Relaxed surfaces of Ga5In3Hg4S16 (I-4)

Miller indices refer to the conventional cell with roughly a = 8.1 Å, c = 20.8 Å. A slab's termination, or an adsorbate's site, needn't be the most stable one. Unless it was free, the lattice is the bulk crystal's, which may come from another functional.

A (100) slab (15 Ga, 12 Hg, 9 In and 48 S atoms), relaxed in r2SCAN:
84
Lattice="8.0848 0 0 0 20.8479 0 0 0 26.8137" pbc="T T F"
S 3.889 17.634 6.803
S 0.081 16.956 7.343
S 4.003 1.416 7.417
S 8.036 1.782 7.415
Ga 5.966 2.228 7.681
Ga 1.988 17.84 7.825
Hg 4.742 15.88 8.129
S 5.927 4.52 8.312
S 2.45 9.398 8.456
Hg 8 20.751 9.012
S 5.925 14.136 9.134
S 1.984 14.151 9.298
In 7.953 15.449 9.297
S 1.942 3.6 9.439
S 6.065 9.148 9.441
S 6.016 19.313 9.423
In 3.998 20.711 9.35
S 1.952 19.366 9.531
In 7.883 4.708 9.728
Ga 4.088 10.143 9.702
Hg 0.86 10.536 9.745
Hg 3.949 5.004 9.757
S 8.018 6.634 11.223
S 3.97 11.777 11.222
S 4.076 1.446 11.343
Ga 6.1 7.93 11.326
Ga 2.056 13.245 11.285
S 0.012 17.017 11.301
S 4.065 6.826 11.425
S 8.07 11.986 11.4
S 4.169 17.132 11.376
Ga 6.139 18.16 11.43
S 0.063 1.428 11.523
Ga 2.068 2.406 11.505
S 2.142 14.115 13.341
Ga 0 0.084 13.407
S 2.105 3.808 13.377
S 5.98 3.808 13.437
Hg 0 5.21 13.407
In 4.042 5.323 13.407
S 1.929 8.943 13.45
S 6.156 8.943 13.364
In 0 10.527 13.407
Hg 4.042 10.537 13.407
Hg 0 15.645 13.407
In 4.042 15.8 13.407
S 6.297 19.497 13.351
Hg 4.042 20.564 13.407
S 5.943 14.115 13.473
S 1.788 19.497 13.463
S 8.022 1.428 15.291
Ga 6.017 2.406 15.309
S 4.02 6.826 15.388
S 0.014 11.986 15.414
S 3.916 17.132 15.437
Ga 1.946 18.16 15.384
S 4.009 1.446 15.47
Ga 1.984 7.93 15.488
Ga 6.029 13.245 15.529
S 8.073 17.017 15.513
S 0.067 6.634 15.591
S 4.115 11.777 15.592
In 0.202 4.708 17.086
Hg 4.135 5.004 17.057
Ga 3.997 10.143 17.111
Hg 7.225 10.536 17.069
S 6.133 19.366 17.282
S 6.143 3.6 17.375
S 2.02 9.148 17.373
S 2.069 19.313 17.391
S 6.101 14.151 17.516
In 0.132 15.449 17.517
In 4.087 20.711 17.463
S 2.16 14.136 17.679
Hg 0.085 20.751 17.802
S 5.635 9.398 18.357
S 2.158 4.52 18.502
Hg 3.343 15.88 18.685
Ga 6.096 17.84 18.989
Ga 2.119 2.228 19.133
S 4.082 1.416 19.397
S 0.049 1.782 19.399
S 8.003 16.956 19.471
S 4.196 17.634 20.011

A (110) slab (10 Ga, 8 Hg, 6 In and 32 S atoms), relaxed in r2SCAN with the first 20 atoms held:
56
Lattice="11.4337 0 0 -5.7168 10.424 0 0 0 25.8756" pbc="T T F"
Ga -0.028 7.854 11.399
Hg 2.858 0.027 11.469
In -2.858 5.212 11.469
In 2.858 5.212 11.469
Ga 5.745 7.854 11.539
Hg 2.858 10.397 11.469
S 1.437 6.758 12.775
S 4.165 3.666 12.89
S -1.45 3.756 12.887
S 7.157 6.668 12.877
S -1.368 8.937 12.895
S 7.149 1.487 12.959
S 4.442 9.056 12.989
S 1.339 1.368 13.052
Ga 0 0 14.327
In 5.717 0 14.327
Ga 8.645 2.57 14.299
Hg 5.717 5.109 14.327
Hg 0 5.315 14.327
Ga 2.789 2.57 14.355
S 3.912 4.191 7.021
S 1.564 1.31 7.075
S -1.894 4.051 7.06
S 7.081 1.248 7.284
Ga 2.91 2.66 8.246
Ga 8.491 2.623 8.374
Hg -0.206 4.392 8.676
Hg 5.521 4.538 8.704
In 0.361 0.454 8.923
Ga 6.022 0.449 9
S 4.236 1.435 9.826
S 9.887 1.52 9.915
S 1.267 9.068 9.928
S 1.624 3.579 10.023
S -4.353 8.929 10.002
S 7.244 3.627 10.108
S -1.352 6.592 10.069
S 4.367 6.672 10.168
S 10.043 1.307 15.579
S 4.214 1.425 15.693
S -4.525 8.958 15.654
S 7.282 3.654 15.81
S 1.454 3.752 15.806
S 1.262 8.851 15.78
S 4.409 6.705 15.878
S -1.349 6.812 15.878
In 8.231 5.644 16.849
In 2.489 5.689 16.884
Hg 3.061 9.728 17.1
Hg -2.735 9.774 17.053
Ga 5.706 7.929 17.435
Ga -0.051 7.928 17.525
S 7.034 6.591 18.645
S 1.262 6.555 18.711
S -1.152 9.374 18.763
S 4.686 9.367 18.76

A (114) slab (15 Ga, 12 Hg, 9 In and 48 S atoms), relaxed in r2SCAN with the first 28 atoms held:
84
Lattice="11.4337 0 0 5.7168 15.4722 0 0 0 24.4057" pbc="T T F"
S 7.269 1.408 11.022
S 1.45 1.466 11.09
Hg 5.717 3.442 11.12
S 7.085 9.187 11.062
S 12.709 9.336 11.087
Ga 11.406 7.455 11.176
In 5.717 11.248 11.196
Ga 11.434 11.248 11.196
Hg 11.434 3.581 11.272
S 7.157 5.564 11.295
S 12.871 5.7 11.293
Ga 5.745 7.353 11.27
S 12.772 13.112 11.348
S 7.149 13.261 11.373
S 15.599 14.779 12.937
S 10.066 7.079 12.984
S 9.984 14.842 13.001
In 2.858 1.399 13.122
In 8.575 1.399 13.122
S 4.442 7.09 13.135
Hg 14.292 9.117 13.102
Hg 8.575 9.153 13.142
S 10.095 11.227 13.066
Ga 8.645 12.999 13.076
Ga 14.222 12.958 13.114
S 4.276 3.421 13.249
S 4.285 11.239 13.217
S 9.997 3.406 13.384
S 12.329 10.089 6.223
S 6.998 10.217 6.38
Hg 12.357 7.887 7.105
Hg 6.829 7.979 7.13
S 12.933 5.642 7.233
S 7.427 1.903 7.339
S 7.152 5.69 7.26
S 12.707 13.463 7.271
S 6.968 13.585 7.321
S 1.442 1.743 7.421
Ga 11.663 11.517 7.662
Ga 5.973 11.594 7.652
Ga 0.323 0.019 8.092
In 6.069 0.141 8.099
S 4.184 3.6 9.08
S 10.018 3.675 9.146
S 4.331 11.216 9.089
Ga 8.636 1.939 9.231
In 2.877 5.779 9.221
In 8.58 5.757 9.223
Ga 2.737 1.908 9.26
S 10.138 11.223 9.266
S 10.107 7.675 9.358
Hg 8.718 13.321 9.377
Hg 14.366 13.338 9.354
S 15.727 15.461 9.421
S 4.174 0.051 9.535
S 4.402 7.668 9.495
S 12.696 4.987 14.815
S 6.944 5.137 14.781
S 7.314 12.65 14.849
Ga 5.699 7.05 15.049
S 12.979 12.747 14.972
S 1.405 1.314 15.133
S 7.102 1.399 15.099
Ga 5.671 3.18 15.07
In 11.374 7.06 15.091
Ga 11.393 3.075 15.188
S 6.972 8.988 15.188
Hg 16.789 14.857 15.194
S 12.818 9.092 15.266
Hg 11.049 14.974 15.351
Hg 2.991 4.374 16.317
Hg 8.651 4.442 16.312
Ga 14.568 8.823 16.632
Ga 8.622 8.838 16.698
In 14.708 12.517 16.667
In 8.859 12.562 16.714
S 4.327 6.976 16.856
S 9.833 7.02 17.018
S 4.748 3.057 17.097
S 10.35 3.059 17.151
S 16.202 14.188 17.426
S 10.291 14.263 17.512
S 15.167 10.474 17.886
S 9.161 10.507 17.96

A (110) slab (15 Ga, 12 Hg, 9 In and 48 S atoms), relaxed in r2SCAN with the first 36 atoms held:
84
Lattice="11.4337 0 0 -5.7168 10.424 0 0 0 31.5924" pbc="T T F"
S 1.437 6.758 12.775
S 4.165 3.666 12.89
S -1.45 3.756 12.887
S 7.157 6.668 12.877
S -1.368 8.937 12.895
S 7.149 1.487 12.959
S 4.442 9.056 12.989
S 1.339 1.368 13.052
Ga 0 0 14.327
In 5.717 0 14.327
Ga 8.645 2.57 14.299
Hg 5.717 5.109 14.327
Hg 0 5.315 14.327
Ga 2.789 2.57 14.355
S 10.095 1.368 15.602
S 4.285 1.487 15.695
S -4.442 9.056 15.666
S 7.269 3.666 15.764
S 1.45 3.756 15.768
S 4.276 6.668 15.777
S 1.368 8.937 15.759
S -1.437 6.758 15.879
Ga 5.689 7.854 17.116
Hg 8.575 0.027 17.186
In -2.858 5.212 17.186
In 2.858 5.212 17.186
Hg -2.858 10.397 17.186
Ga 0.028 7.854 17.255
S 7.154 6.758 18.492
S -1.552 3.666 18.607
S 4.267 3.756 18.604
S 1.44 6.668 18.594
S 4.349 8.937 18.612
S 1.432 1.487 18.676
S -1.275 9.056 18.706
S 7.055 1.368 18.769
S 3.919 4.156 7.037
S 1.564 1.301 7.09
S -1.891 4.021 7.065
S 7.068 1.254 7.318
Ga 2.927 2.625 8.279
Ga 8.503 2.605 8.406
Hg -0.158 4.307 8.626
Hg 5.578 4.452 8.666
In 0.359 0.423 8.928
Ga 6.023 0.43 9.034
S 4.224 1.395 9.858
S 9.894 1.491 9.933
S 1.638 3.576 10.037
S -1.333 6.607 10.004
S -4.37 8.903 10.017
S 1.273 9.066 9.97
S 7.283 3.652 10.133
S 4.354 6.672 10.109
In -2.802 5.291 11.446
In 2.878 5.251 11.442
Ga -0.058 7.812 11.394
Ga 5.697 7.792 11.521
Hg -2.88 10.381 11.517
Hg 2.888 10.365 11.526
Ga 5.692 0.041 20.05
Ga 2.974 2.511 20.025
Hg 0.006 5.044 20.011
Hg 5.716 5.257 20.004
In 11.384 0.072 20.059
Ga 8.529 2.534 20.092
S 4.336 1.301 21.341
S 1.174 8.962 21.351
S 9.92 1.44 21.47
S 1.585 3.633 21.509
S 7.174 3.741 21.515
S -4.485 8.874 21.47
S -1.302 6.676 21.566
S 4.374 6.78 21.572
In 2.518 5.625 22.55
In 8.211 5.675 22.585
Hg 2.936 9.704 22.803
Hg -2.715 9.652 22.863
Ga -0.022 7.909 23.117
Ga 5.655 7.913 23.206
S 1.321 6.591 24.339
S 6.992 6.569 24.404
S -1.034 9.343 24.461
S 4.565 9.355 24.466
